Relaxed structures from a DFT study of one H2 molecule in amorphous SiO2 with one OH group to six Si (modelled as Si36O75H6)

They can include metastable forms, forms that only their symmetry keeps from distorting, and reference structures, such as a clean host or a free molecule. Many lattices were held, and may come from another functional. Learned potentials proposed many of the starting structures, and made any amorphous part.

A cell of the film with one added H2 (8 H, 75 O and 36 Si atoms), relaxed in r2SCAN+rVV10:
119
Lattice="11.7475 0.0264 -0.0917 0.0264 11.8436 -0.0586 -0.0916 -0.0584 12.0127" pbc="T T T"
Si 2.793 6.459 0.08
Si 5.591 10.454 0.106
O 9.125 10.756 0.274
Si 9.983 7.425 0.363
O 1.945 7.798 0.426
O 9.597 5.874 0.499
O 0.5 9.977 0.458
O 2.017 5.135 0.552
Si 9.5 0.438 0.653
O 11.117 0.483 0.836
Si 10.025 4.343 0.807
O 4.255 6.674 0.75
O 4.943 9.279 0.997
O 6.007 11.747 0.982
Si 2.717 1.567 1.123
O 1.957 0.158 1.316
Si 0.547 11.286 1.397
O 1.778 2.758 1.65
O 11.448 4.348 1.553
O 8.904 3.616 1.731
Si 1.306 4.292 1.72
Si 4.766 7.855 1.737
O 10.448 8.049 1.771
O 4.094 1.537 1.965
O 8.889 0.979 2.054
O 6.633 2.234 2.148
Si 5.595 0.996 2.175
O 6.196 7.456 2.397
Si 8.208 2.377 2.532
O 7.49 9.768 2.826
O 3.604 8.022 2.859
O 0.353 10.867 2.942
O 1.755 4.994 3.099
H 6.993 10.557 3.096
Si 10.185 7.782 3.336
Si 7.182 8.29 3.392
O 5.716 0.18 3.584
H 11.599 1.935 3.638
O 8.602 7.542 3.579
O 10.985 6.444 3.754
H 10.993 1.96 4.072
O 8.353 2.562 4.144
Si 3.27 8.788 4.232
O 10.779 9.029 4.158
Si 0.328 9.969 4.28
O 4.146 10.129 4.287
O 1.693 9.067 4.383
O 2.273 2.905 4.579
Si 1.918 4.484 4.614
O 6.963 4.64 4.713
O 6.443 8.346 4.829
Si 4.818 11.513 4.757
O 4.961 2.679 4.908
H 5.38 3.555 4.918
O 9.649 4.62 5.04
O 3.536 0.626 5.148
Si 10.906 5.599 5.127
Si 8.276 3.801 5.194
H 6.675 5.408 5.24
Si 3.497 2.224 5.389
O 0.513 4.701 5.408
O 3.153 5.208 5.351
H 3.255 6.176 5.419
O 3.875 7.83 5.435
O 0.159 10.912 5.575
Si 5.425 7.896 5.981
O 5.797 11.294 6.022
O 10.74 6.667 6.323
O 5.901 6.425 6.478
O 8.144 3.46 6.787
O 3.115 2.495 6.95
H 0.216 3.325 6.919
O 5.512 8.945 7.184
Si 0.038 10.762 7.183
Si 6.162 10.425 7.339
O 5.064 4.132 7.446
O 11.372 2.913 7.454
O 7.751 10.255 7.49
O 1.142 9.669 7.61
O 10.335 10.256 7.551
Si 5.713 5.551 7.848
Si 10.161 6.738 7.831
O 0.333 0.333 7.923
O 9.049 7.943 7.905
Si 3.664 3.564 8.012
Si 8.351 4.221 8.218
O 9.575 5.271 8.187
O 2.319 7.422 8.215
Si 9.034 9.553 8.182
O 2.65 4.813 8.262
O 7.103 5.215 8.547
Si 0.07 1.765 8.613
O 5.517 11.118 8.649
Si 1.976 8.91 8.74
O 4.702 6.373 8.793
O 11.394 7.06 8.805
Si 3.083 6.216 8.943
O 3.411 9.611 8.946
O 3.118 0.338 9.313
O 3.899 2.84 9.439
O 8.47 3.124 9.403
O 1.354 2.213 9.491
Si 4.133 10.938 9.473
O 10.602 1.629 9.57
H 11.221 7.174 9.758
O 8.968 9.827 9.78
Si 2.817 1.767 9.991
O 1.211 8.978 10.164
Si 9.502 2.412 10.433
O 2.791 6.259 10.508
O 4.386 10.853 11.057
Si 8.35 9.656 11.262
O 6.758 9.867 11.264
O 8.859 1.31 11.442
O 10.128 3.556 11.391
O 11.166 7.659 11.391
O 2.953 1.739 11.582
Si 0.743 8.596 11.647
O 8.619 8.146 11.781

A cell of the film with one added H2 (8 H, 75 O and 36 Si atoms), relaxed in r2SCAN+rVV10:
119
Lattice="11.7475 0.0264 -0.0917 0.0264 11.8436 -0.0586 -0.0916 -0.0584 12.0127" pbc="T T T"
Si 2.799 6.455 0.081
Si 5.593 10.444 0.121
O 9.136 10.756 0.277
Si 9.986 7.426 0.369
O 1.961 7.801 0.425
O 2.009 5.138 0.549
O 9.6 5.875 0.502
O 0.507 9.973 0.475
Si 9.511 0.439 0.653
O 11.127 0.485 0.831
Si 10.026 4.343 0.804
O 4.259 6.658 0.758
O 4.951 9.261 1.004
O 5.998 11.74 0.997
Si 2.729 1.566 1.129
O 1.967 0.156 1.315
Si 0.556 11.29 1.401
O 1.784 2.757 1.639
O 11.447 4.339 1.556
O 8.902 3.614 1.721
Si 1.305 4.287 1.717
Si 4.771 7.838 1.745
O 10.437 8.053 1.779
O 4.096 1.538 1.986
O 8.905 0.979 2.059
Si 5.597 0.992 2.191
O 6.641 2.225 2.156
O 6.196 7.432 2.411
Si 8.215 2.376 2.531
O 7.467 9.75 2.79
O 3.605 8.011 2.864
O 0.354 10.885 2.95
O 1.755 4.986 3.097
H 7.029 10.552 3.117
Si 10.184 7.79 3.346
Si 7.179 8.283 3.395
O 5.721 0.183 3.603
O 8.602 7.545 3.598
O 10.991 6.456 3.764
O 8.376 2.567 4.139
Si 3.271 8.785 4.231
O 10.78 9.041 4.161
Si 0.333 9.977 4.283
O 4.147 10.126 4.283
O 1.694 9.068 4.378
O 2.253 2.892 4.583
Si 1.912 4.475 4.612
H 8.912 11.612 4.588
O 6.959 4.623 4.715
O 6.441 8.36 4.832
Si 4.815 11.508 4.766
O 4.943 2.674 4.908
H 5.368 3.546 4.927
O 9.643 4.64 5.046
Si 10.908 5.607 5.135
O 3.528 0.616 5.156
Si 8.283 3.8 5.194
H 6.671 5.396 5.233
O 3.15 5.196 5.349
H 8.681 11.392 5.261
Si 3.482 2.214 5.391
O 0.508 4.698 5.406
H 3.255 6.164 5.412
O 3.874 7.829 5.437
O 0.173 10.916 5.581
Si 5.425 7.893 5.982
O 5.784 11.285 6.039
O 10.753 6.67 6.337
O 5.902 6.419 6.467
O 8.153 3.451 6.786
H 0.241 3.334 6.944
O 3.102 2.49 6.953
O 5.514 8.932 7.195
Si 0.042 10.764 7.188
O 5.056 4.126 7.436
Si 6.16 10.413 7.35
O 11.394 2.924 7.478
O 7.752 10.249 7.49
O 1.138 9.666 7.617
O 10.335 10.264 7.552
Si 5.709 5.543 7.837
Si 10.166 6.735 7.842
O 0.341 0.335 7.929
O 9.058 7.945 7.915
Si 3.658 3.561 8.01
Si 8.351 4.216 8.216
O 9.57 5.27 8.188
O 2.312 7.42 8.222
Si 9.038 9.555 8.186
O 2.644 4.81 8.264
O 7.098 5.204 8.539
Si 0.079 1.763 8.628
Si 1.973 8.908 8.747
O 5.526 11.1 8.667
O 4.7 6.371 8.778
O 11.395 7.047 8.824
Si 3.083 6.213 8.942
O 3.41 9.606 8.951
O 3.133 0.335 9.321
O 3.901 2.839 9.437
O 8.469 3.121 9.403
O 1.358 2.198 9.521
Si 4.138 10.927 9.486
O 10.602 1.624 9.572
H 11.222 7.165 9.777
O 8.967 9.836 9.783
Si 2.831 1.762 10.002
O 1.208 8.983 10.17
Si 9.503 2.412 10.433
O 2.804 6.254 10.509
O 4.384 10.835 11.071
Si 8.354 9.659 11.266
O 6.763 9.87 11.276
O 8.862 1.312 11.447
O 10.131 3.56 11.386
O 11.176 7.656 11.406
O 2.987 1.733 11.591
Si 0.75 8.597 11.655
O 8.626 8.146 11.776

A cell of the film with one added H2 (8 H, 75 O and 36 Si atoms), relaxed in r2SCAN+rVV10:
119
Lattice="11.7475 0.0264 -0.0917 0.0264 11.8436 -0.0586 -0.0916 -0.0584 12.0127" pbc="T T T"
H 6.668 4.372 0.021
Si 2.803 6.461 0.079
Si 5.596 10.452 0.117
O 9.135 10.752 0.276
Si 9.991 7.425 0.369
O 1.962 7.806 0.421
O 9.604 5.875 0.514
O 0.506 9.976 0.466
O 2.018 5.144 0.555
Si 9.508 0.434 0.655
O 11.125 0.483 0.836
Si 10.027 4.341 0.811
O 4.265 6.673 0.75
O 4.946 9.281 1.011
O 6.012 11.747 0.989
Si 2.732 1.566 1.121
O 1.967 0.158 1.309
Si 0.558 11.288 1.399
O 1.792 2.76 1.635
O 11.453 4.337 1.552
O 8.912 3.611 1.739
Si 1.311 4.29 1.717
Si 4.772 7.852 1.742
O 10.448 8.057 1.775
O 4.1 1.536 1.976
O 8.901 0.973 2.06
Si 5.601 0.994 2.185
O 6.643 2.23 2.161
O 6.203 7.453 2.4
Si 8.22 2.37 2.54
O 7.491 9.769 2.83
O 3.608 8.011 2.864
O 0.366 10.877 2.947
O 1.756 4.985 3.1
H 6.993 10.556 3.102
Si 10.189 7.79 3.34
Si 7.186 8.291 3.396
O 5.718 0.176 3.593
O 8.607 7.546 3.587
O 10.991 6.454 3.76
O 8.374 2.552 4.15
Si 3.274 8.78 4.235
O 10.784 9.04 4.16
Si 0.337 9.974 4.282
O 4.153 10.119 4.29
O 1.698 9.065 4.385
O 2.247 2.888 4.583
Si 1.908 4.472 4.614
O 6.956 4.615 4.711
O 6.445 8.345 4.831
Si 4.816 11.506 4.763
O 4.939 2.672 4.898
H 5.367 3.542 4.92
O 9.638 4.636 5.039
O 3.527 0.614 5.149
Si 10.903 5.605 5.13
Si 8.28 3.794 5.194
H 6.671 5.391 5.228
Si 3.48 2.212 5.387
O 0.502 4.694 5.406
O 3.145 5.19 5.355
H 3.254 6.157 5.417
O 3.878 7.82 5.438
O 0.168 10.915 5.579
Si 5.43 7.889 5.983
O 5.791 11.291 6.032
O 10.744 6.667 6.332
O 5.911 6.418 6.475
O 8.151 3.452 6.786
O 3.103 2.488 6.949
H 0.223 3.334 6.946
O 5.518 8.937 7.188
Si 0.045 10.763 7.187
Si 6.166 10.418 7.343
O 5.056 4.125 7.431
O 11.38 2.922 7.483
O 7.758 10.253 7.483
O 1.153 9.673 7.612
O 10.343 10.253 7.555
Si 5.711 5.539 7.841
Si 10.162 6.735 7.838
O 0.336 0.336 7.927
O 9.053 7.943 7.913
Si 3.659 3.559 8.006
Si 8.353 4.212 8.217
O 9.567 5.27 8.188
O 2.316 7.419 8.219
Si 9.039 9.554 8.183
O 2.646 4.807 8.264
Si 0.076 1.762 8.63
O 7.095 5.193 8.55
Si 1.98 8.908 8.744
O 5.529 11.104 8.659
O 4.702 6.365 8.784
O 11.394 7.049 8.815
Si 3.083 6.211 8.942
O 3.418 9.601 8.956
O 3.132 0.331 9.314
O 3.906 2.835 9.431
O 8.476 3.112 9.398
O 1.362 2.2 9.511
Si 4.142 10.928 9.48
O 10.609 1.62 9.586
H 11.224 7.166 9.769
O 8.965 9.833 9.78
Si 2.833 1.76 9.994
O 1.207 8.982 10.163
Si 9.502 2.408 10.438
O 2.8 6.254 10.508
O 4.391 10.846 11.065
H 6.668 4.45 11.306
Si 8.355 9.654 11.264
O 6.763 9.862 11.277
O 10.123 3.56 11.391
O 11.178 7.654 11.401
O 8.86 1.308 11.45
O 2.987 1.732 11.584
Si 0.75 8.598 11.649
O 8.63 8.142 11.775

A cell of the film with one added H2 (8 H, 75 O and 36 Si atoms), relaxed in r2SCAN+rVV10:
119
Lattice="11.7475 0.0264 -0.0917 0.0264 11.8436 -0.0586 -0.0916 -0.0584 12.0127" pbc="T T T"
H 5.688 4.138 0.097
Si 2.796 6.464 0.083
Si 5.587 10.461 0.117
O 9.124 10.755 0.278
Si 9.977 7.425 0.371
O 1.949 7.803 0.429
O 9.588 5.875 0.511
O 0.499 9.976 0.471
O 2.023 5.141 0.562
Si 9.499 0.437 0.658
O 4.261 6.686 0.746
O 11.116 0.484 0.835
Si 10.02 4.345 0.817
O 4.936 9.293 1.015
O 6.005 11.757 0.986
Si 2.719 1.57 1.125
O 1.957 0.162 1.318
Si 0.547 11.29 1.403
O 1.779 2.762 1.644
O 11.448 4.352 1.557
O 8.903 3.615 1.742
Si 1.306 4.294 1.724
Si 4.764 7.862 1.742
O 10.435 8.052 1.78
O 4.092 1.545 1.972
O 8.896 0.978 2.064
Si 5.591 1.001 2.186
O 6.637 2.231 2.172
O 6.194 7.461 2.399
Si 8.214 2.374 2.546
O 7.486 9.774 2.841
O 3.598 8.015 2.862
O 0.35 10.881 2.951
O 1.748 4.99 3.108
H 6.983 10.56 3.107
Si 10.176 7.79 3.346
Si 7.175 8.294 3.401
O 5.702 0.176 3.591
O 8.594 7.546 3.593
O 10.977 6.454 3.767
O 8.372 2.554 4.156
Si 3.259 8.781 4.234
O 10.769 9.041 4.162
Si 0.322 9.975 4.284
O 4.137 10.12 4.292
O 1.683 9.065 4.383
O 2.236 2.89 4.588
Si 1.898 4.474 4.622
O 6.947 4.612 4.721
O 6.428 8.343 4.833
Si 4.802 11.507 4.763
O 4.929 2.673 4.902
H 5.359 3.543 4.924
O 9.628 4.638 5.051
Si 10.892 5.607 5.138
O 3.515 0.616 5.152
Si 8.272 3.793 5.204
H 6.659 5.387 5.236
Si 3.469 2.213 5.39
O 0.492 4.697 5.413
O 3.134 5.191 5.365
H 3.242 6.158 5.426
O 3.86 7.82 5.437
O 0.155 10.913 5.583
Si 5.411 7.887 5.983
O 5.78 11.288 6.029
O 10.733 6.671 6.338
O 5.887 6.415 6.473
O 8.144 3.45 6.796
H 0.207 3.336 6.946
O 3.091 2.488 6.952
O 5.497 8.935 7.188
Si 0.03 10.76 7.19
Si 6.15 10.414 7.342
O 5.047 4.124 7.44
O 11.363 2.917 7.477
O 7.74 10.244 7.485
O 1.137 9.67 7.618
O 10.327 10.25 7.556
Si 5.699 5.541 7.844
Si 10.151 6.736 7.845
O 0.318 0.332 7.931
O 9.037 7.939 7.919
Si 3.649 3.556 8.011
Si 8.343 4.215 8.225
O 9.563 5.269 8.198
O 2.302 7.417 8.221
Si 9.023 9.551 8.185
O 2.636 4.805 8.27
O 7.089 5.205 8.543
Si 0.059 1.762 8.628
Si 1.966 8.906 8.748
O 5.51 11.106 8.654
O 4.69 6.367 8.786
O 11.382 7.056 8.822
Si 3.072 6.211 8.945
O 3.405 9.599 8.959
O 3.109 0.327 9.316
O 3.891 2.828 9.435
O 8.46 3.123 9.413
O 1.346 2.203 9.507
Si 4.126 10.928 9.48
O 10.594 1.625 9.586
H 11.211 7.171 9.775
O 8.953 9.835 9.782
Si 2.812 1.757 9.995
O 1.199 8.981 10.17
Si 9.492 2.412 10.444
O 2.787 6.257 10.511
O 4.382 10.854 11.064
Si 8.344 9.657 11.267
O 6.753 9.867 11.277
O 10.118 3.558 11.4
O 11.165 7.657 11.406
O 8.848 1.312 11.454
H 5.362 3.667 11.533
O 2.963 1.733 11.584
Si 0.739 8.597 11.656
O 8.618 8.146 11.78

A cell of the film with one added H2 (8 H, 75 O and 36 Si atoms), relaxed in r2SCAN+rVV10:
119
Lattice="11.7475 0.0264 -0.0917 0.0264 11.8436 -0.0586 -0.0916 -0.0584 12.0127" pbc="T T T"
Si 2.793 6.449 0.097
Si 5.556 10.45 0.128
O 9.093 10.748 0.269
Si 9.951 7.426 0.367
O 1.932 7.781 0.438
O 9.565 5.877 0.524
O 0.486 9.956 0.504
Si 9.472 0.43 0.649
O 2.018 5.124 0.569
O 11.09 0.469 0.826
Si 9.995 4.348 0.839
O 4.248 6.672 0.777
O 4.91 9.286 1.034
O 5.979 11.751 0.99
Si 2.692 1.575 1.129
O 1.934 0.163 1.31
Si 0.527 11.288 1.409
O 11.43 4.36 1.563
O 1.753 2.76 1.67
Si 1.287 4.295 1.738
O 8.883 3.624 1.775
Si 4.744 7.856 1.766
O 10.386 8.074 1.773
O 4.071 1.546 1.967
O 8.877 0.98 2.056
Si 5.568 1 2.186
O 6.617 2.229 2.168
O 6.178 7.466 2.421
Si 8.192 2.369 2.554
O 7.467 9.786 2.835
O 3.579 8.006 2.887
O 0.338 10.902 2.964
O 1.725 5.007 3.115
H 6.968 10.573 3.107
Si 10.149 7.808 3.341
Si 7.156 8.312 3.412
O 5.678 0.183 3.595
O 8.571 7.562 3.613
O 10.957 6.472 3.748
O 8.344 2.543 4.167
Si 3.235 8.79 4.247
O 10.746 9.059 4.154
Si 0.303 9.986 4.29
O 4.097 10.139 4.281
O 1.656 9.064 4.39
O 2.197 2.924 4.614
Si 1.88 4.512 4.635
O 6.944 4.619 4.721
O 6.404 8.386 4.84
Si 4.759 11.524 4.756
O 4.897 2.694 4.878
H 5.338 3.558 4.917
O 9.633 4.626 5.02
O 3.473 0.641 5.122
Si 10.866 5.633 5.125
Si 8.268 3.797 5.201
H 6.662 5.401 5.227
Si 3.443 2.235 5.384
O 0.485 4.763 5.436
O 3.132 5.219 5.362
H 3.238 6.186 5.436
O 3.844 7.852 5.464
O 0.14 10.916 5.594
Si 5.401 7.912 5.996
O 5.711 11.315 6.042
O 10.652 6.709 6.306
O 5.882 6.432 6.463
O 8.154 3.482 6.8
H 0.196 3.349 6.95
O 3.1 2.49 6.956
O 5.502 8.952 7.207
Si 0.002 10.76 7.199
Si 6.113 10.45 7.35
O 5.052 4.131 7.447
O 11.345 2.922 7.468
O 10.294 10.247 7.547
O 7.71 10.331 7.477
O 1.108 9.673 7.636
Si 5.693 5.559 7.834
Si 10.069 6.804 7.81
O 0.283 0.334 7.94
O 8.92 7.975 7.856
Si 3.655 3.556 8.018
Si 8.342 4.248 8.23
O 9.553 5.319 8.211
Si 8.968 9.582 8.164
O 2.645 4.807 8.277
O 2.258 7.405 8.254
O 7.082 5.232 8.542
Si 0.04 1.771 8.626
O 5.475 11.12 8.673
O 4.681 6.394 8.765
O 11.281 7.234 8.769
Si 1.935 8.904 8.764
Si 3.071 6.214 8.956
O 3.38 9.592 8.959
O 3.073 0.319 9.338
O 3.887 2.818 9.437
O 8.455 3.152 9.416
O 1.335 2.209 9.491
Si 4.093 10.921 9.495
O 10.578 1.645 9.59
H 0.188 4.986 9.739
H 11.138 7.285 9.733
O 8.907 9.836 9.766
Si 2.794 1.76 9.997
O 1.188 8.987 10.196
H 0.455 4.655 10.349
Si 9.468 2.417 10.45
O 2.826 6.247 10.529
O 4.344 10.836 11.079
Si 8.311 9.652 11.256
O 6.718 9.854 11.284
O 8.821 1.298 11.439
O 10.078 3.542 11.434
O 11.148 7.65 11.41
O 2.926 1.757 11.589
Si 0.724 8.585 11.675
O 8.596 8.137 11.753

A cell of the film with one added H2 (8 H, 75 O and 36 Si atoms), relaxed in r2SCAN+rVV10:
119
Lattice="11.7475 0.0264 -0.0917 0.0264 11.8436 -0.0586 -0.0916 -0.0584 12.0127" pbc="T T T"
H 6.75 4.345 -0.051
Si 2.864 6.478 0.055
Si 5.656 10.474 0.091
O 9.196 10.774 0.247
Si 10.042 7.448 0.355
O 2.016 7.816 0.4
O 2.087 5.154 0.526
O 9.657 5.899 0.502
O 0.572 9.993 0.451
Si 9.57 0.456 0.629
O 4.325 6.693 0.727
O 11.188 0.504 0.804
Si 10.085 4.364 0.789
O 5.008 9.299 0.981
O 6.075 11.764 0.968
Si 2.79 1.582 1.104
O 2.028 0.175 1.307
Si 0.614 11.308 1.381
O 11.516 4.359 1.521
O 1.852 2.777 1.618
O 8.978 3.629 1.723
Si 1.374 4.308 1.69
Si 4.831 7.873 1.717
O 10.498 8.082 1.762
O 4.165 1.56 1.947
O 8.968 0.991 2.037
O 6.709 2.247 2.137
Si 5.664 1.014 2.162
O 6.259 7.475 2.381
Si 8.285 2.386 2.519
O 3.662 8.036 2.834
O 7.554 9.787 2.807
O 0.403 10.9 2.927
O 1.816 5.008 3.072
H 7.059 10.576 3.079
Si 10.243 7.809 3.327
Si 7.242 8.312 3.377
O 5.779 0.198 3.571
O 8.66 7.563 3.575
O 11.046 6.473 3.741
O 8.438 2.567 4.13
O 10.836 9.057 4.148
Si 3.326 8.806 4.204
Si 0.387 9.996 4.262
O 4.205 10.145 4.257
O 1.75 9.09 4.353
O 2.317 2.913 4.556
Si 1.973 4.495 4.587
O 7.022 4.634 4.684
Si 4.874 11.526 4.738
O 6.496 8.373 4.809
O 5.008 2.692 4.885
H 5.434 3.563 4.899
O 9.704 4.65 5.021
O 3.589 0.637 5.128
Si 10.966 5.621 5.111
Si 8.343 3.811 5.173
H 6.736 5.411 5.198
O 3.209 5.217 5.326
Si 3.545 2.235 5.366
O 0.568 4.714 5.38
H 3.314 6.184 5.387
O 3.928 7.846 5.409
O 0.225 10.937 5.56
Si 5.478 7.909 5.956
O 5.846 11.302 6.007
O 10.81 6.681 6.315
O 5.955 6.434 6.438
O 8.207 3.471 6.764
O 3.162 2.51 6.927
H 0.295 3.347 6.913
O 5.564 8.951 7.167
Si 0.097 10.78 7.167
Si 6.217 10.43 7.32
O 11.446 2.939 7.446
O 5.116 4.142 7.418
O 7.807 10.26 7.463
O 10.394 10.265 7.526
O 1.206 9.693 7.594
Si 5.766 5.563 7.811
Si 10.22 6.749 7.818
O 0.381 0.351 7.912
O 9.107 7.953 7.886
Si 3.716 3.577 7.988
Si 8.406 4.234 8.194
O 2.704 4.828 8.24
O 9.63 5.282 8.169
O 2.366 7.438 8.196
Si 9.092 9.564 8.158
O 7.156 5.23 8.514
Si 0.127 1.784 8.604
O 5.579 11.121 8.633
Si 2.031 8.926 8.726
O 4.758 6.393 8.751
O 11.447 7.069 8.801
Si 3.141 6.234 8.916
O 3.471 9.617 8.942
O 3.181 0.347 9.289
O 3.954 2.852 9.413
O 8.515 3.138 9.379
O 1.411 2.218 9.489
Si 4.194 10.947 9.458
O 10.654 1.657 9.553
H 11.272 7.19 9.753
O 9.026 9.842 9.756
Si 2.881 1.774 9.973
O 1.259 8.998 10.145
Si 9.549 2.437 10.414
O 2.865 6.277 10.483
O 4.45 10.874 11.043
Si 8.413 9.674 11.24
O 6.822 9.888 11.246
H 6.736 4.63 11.304
O 8.917 1.333 11.428
O 10.169 3.589 11.366
O 11.228 7.677 11.387
O 3.031 1.739 11.562
Si 0.806 8.614 11.633
O 8.681 8.163 11.76

A cell of the film with one added H2 (8 H, 75 O and 36 Si atoms), relaxed in r2SCAN+rVV10:
119
Lattice="12.1212 -0.1404 -0.359 -0.1419 11.7578 -0.3131 -0.3611 -0.3112 11.8695" pbc="T T T"
O 7.949 0.91 -0.182
O 9.262 9.618 -0.203
O 0.409 0.038 0.015
Si 1.921 0.578 0.188
Si 7.603 4.338 0.198
O 10.496 1.406 0.27
O 8.787 3.322 0.601
O 7.932 5.87 0.565
Si 8.99 1.721 0.75
O 1.765 2.088 0.73
Si 2.214 3.63 0.754
O 6.266 3.788 0.901
O 2.524 11.339 0.92
O 3.445 7.658 1.169
O 3.711 3.616 1.335
Si 9.747 9.27 1.298
O 11.362 9.272 1.335
O 1.272 4.59 1.653
O 9.348 7.764 1.726
Si 5.09 4.179 1.915
Si 8.023 6.852 1.853
O 6.812 7.943 1.889
O 5.02 5.776 2.038
O 0.438 7.072 2.25
O 8.843 1.234 2.277
O 9.121 10.366 2.3
Si 2.1 10.947 2.446
Si 3.955 6.901 2.499
O 1.625 9.41 2.646
Si 0.219 8.611 2.699
Si 1.199 5.746 2.786
O 5.763 10.22 2.783
O 1.021 0.179 3.127
O 8.056 5.857 3.126
Si 6.126 8.691 3.148
O 2.699 6.194 3.232
Si 9.277 0.068 3.323
O 5.421 3.531 3.339
O 3.345 11.146 3.431
O 4.735 7.913 3.49
O 5.604 0.95 3.775
O 11.663 8.503 3.812
Si 4.914 11.201 3.757
O 10.776 0.33 3.876
H 7.982 6.139 4.045
O 0.34 2.542 4.064
O 0.395 5.17 4.056
O 3.31 2.3 4.248
Si 0.188 0.949 4.261
Si 4.932 2.342 4.287
H 7.456 0.63 4.438
O 7.146 8.674 4.397
O 8.25 0.086 4.57
H 2.851 1.876 4.986
Si 0.22 3.869 4.981
O 10.856 3.684 5.286
Si 11.163 8.688 5.326
O 5.051 10.812 5.318
O 9.572 9.031 5.404
O 0.853 0.591 5.701
Si 8.031 8.651 5.733
H 5.91 10.695 5.748
O 5.49 2.598 5.772
O 1.343 3.928 6.149
O 11.453 7.326 6.147
O 7.95 7.112 6.253
O -0.102 10.012 6.359
O 4.699 5.004 6.687
Si 0.385 11.496 6.724
Si 10.375 4.006 6.794
O 8.925 4.722 6.808
O 7.356 9.656 6.834
Si 4.854 3.422 6.999
H 5.323 5.611 7.11
O 3.373 2.793 7.307
O 11.496 5.015 7.42
O 11.457 0.305 7.52
Si 8.456 6.148 7.454
Si 1.933 3.501 7.589
Si 11.313 6.609 7.591
O 1.738 11.519 7.613
O 10.362 2.683 7.713
O 9.785 6.812 8.125
O 5.875 3.186 8.224
Si 11.548 1.737 8.271
O 0.884 2.503 8.311
O 7.21 5.982 8.457
Si 7.185 9.779 8.454
O 2.24 4.705 8.638
O 3.536 10.2 8.941
O 7.042 11.34 8.925
O 0.274 7.303 8.992
O 5.848 9.017 8.987
O 8.483 9.055 9.097
Si 2.095 10.897 9.056
H 7.237 5.341 9.19
O 0.914 9.834 9.351
Si 5.648 3.123 9.808
O 11.363 1.524 9.858
Si 4.676 9.632 9.936
O 9.854 11.043 9.889
Si 2.856 4.662 10.133
Si 0.341 8.512 10.065
O 4.263 3.855 10.181
O 10.943 8.629 10.183
Si 9.574 9.482 10.207
O 5.653 1.575 10.254
O 6.914 3.939 10.464
H 10.266 4.372 10.464
H 10.157 5.111 10.481
O 2.278 0.214 10.597
Si 6.486 0.23 10.576
O 3.103 6.159 10.657
O 5.321 10.849 10.807
Si 10.911 0.395 10.923
O 4.011 8.564 10.927
O 1.824 3.899 11.114
O 1.37 8.089 11.238
Si 2.886 7.539 11.459

A cell of the film with one added H2 (8 H, 75 O and 36 Si atoms), relaxed in r2SCAN+rVV10:
119
Lattice="12.1212 -0.1404 -0.359 -0.1419 11.7578 -0.3131 -0.3611 -0.3112 11.8695" pbc="T T T"
O 7.962 0.931 -0.168
O 9.273 9.634 -0.189
O 0.419 0.054 0.028
Si 1.931 0.593 0.205
Si 7.617 4.358 0.21
O 10.51 1.426 0.284
O 8.804 3.345 0.61
O 7.94 5.891 0.578
O 1.775 2.104 0.746
Si 9.005 1.744 0.763
Si 2.227 3.645 0.765
O 6.281 3.805 0.915
O 2.533 11.354 0.938
O 3.457 7.674 1.184
O 3.725 3.63 1.345
Si 9.756 9.29 1.314
O 11.372 9.291 1.353
O 1.283 4.609 1.66
O 9.357 7.785 1.745
Si 5.103 4.194 1.927
Si 8.032 6.871 1.867
O 6.82 7.96 1.905
O 5.03 5.79 2.052
O 8.857 1.259 2.291
O 0.446 7.088 2.264
O 9.128 10.39 2.311
Si 3.965 6.915 2.513
Si 2.108 10.961 2.464
Si 0.227 8.627 2.716
O 1.634 9.424 2.665
Si 1.208 5.761 2.797
O 5.768 10.234 2.8
O 1.028 0.193 3.143
O 8.066 5.874 3.139
O 2.708 6.208 3.245
Si 6.133 8.706 3.165
Si 9.287 0.091 3.336
O 5.432 3.544 3.35
O 3.353 11.162 3.449
O 4.744 7.925 3.507
O 5.614 0.965 3.79
O 11.671 8.517 3.83
Si 4.923 11.217 3.775
O 10.785 0.347 3.894
O 0.35 2.557 4.078
O 0.405 5.184 4.066
H 7.994 6.157 4.058
Si 0.197 0.964 4.277
O 3.32 2.318 4.262
Si 4.943 2.358 4.301
O 7.153 8.69 4.414
H 7.469 0.664 4.452
O 8.258 0.112 4.583
H 2.864 1.894 5.002
Si 0.23 3.885 4.994
O 10.866 3.698 5.298
Si 11.169 8.706 5.343
O 5.057 10.826 5.336
O 9.579 9.053 5.418
O 0.865 0.606 5.716
Si 8.039 8.67 5.749
O 5.502 2.617 5.785
H 5.917 10.715 5.767
O 1.352 3.947 6.162
O 11.452 7.343 6.164
O 7.962 7.131 6.269
O -0.093 10.028 6.376
O 4.717 5.023 6.705
Si 0.395 11.512 6.74
Si 10.384 4.022 6.806
O 8.935 4.739 6.816
O 7.364 9.674 6.85
Si 4.867 3.44 7.013
H 5.345 5.625 7.13
O 3.385 2.812 7.318
O 11.504 5.031 7.434
O 11.467 0.323 7.534
Si 8.465 6.162 7.467
Si 1.944 3.519 7.601
Si 11.319 6.624 7.608
O 10.37 2.701 7.728
O 1.89 -0.222 7.943
O 9.791 6.822 8.147
O 5.888 3.198 8.237
Si 11.558 1.755 8.285
O 0.894 2.52 8.321
O 7.217 5.992 8.467
Si 7.194 9.797 8.47
O 2.251 4.723 8.65
O 7.051 11.358 8.941
O 0.283 7.319 9.005
O 5.859 9.034 9.005
O 3.551 10.223 8.956
O 8.493 9.073 9.111
Si 2.108 10.914 9.072
H 7.248 5.354 9.203
O 0.931 9.846 9.367
Si 5.661 3.14 9.821
O 11.376 1.54 9.871
O 9.863 11.062 9.905
Si 4.688 9.651 9.953
Si 2.868 4.679 10.145
Si 0.352 8.527 10.08
O 4.277 3.875 10.192
O 10.954 8.648 10.194
Si 9.585 9.501 10.221
O 5.663 1.593 10.272
O 6.927 3.957 10.476
O 2.289 0.23 10.614
Si 6.497 0.248 10.594
H 10.184 5.372 10.554
O 3.114 6.175 10.673
H 10.49 4.73 10.781
O 5.335 10.866 10.826
Si 10.923 0.413 10.936
O 4.018 8.583 10.941
O 1.838 3.911 11.125
O 1.378 8.1 11.254
Si 2.896 7.555 11.474
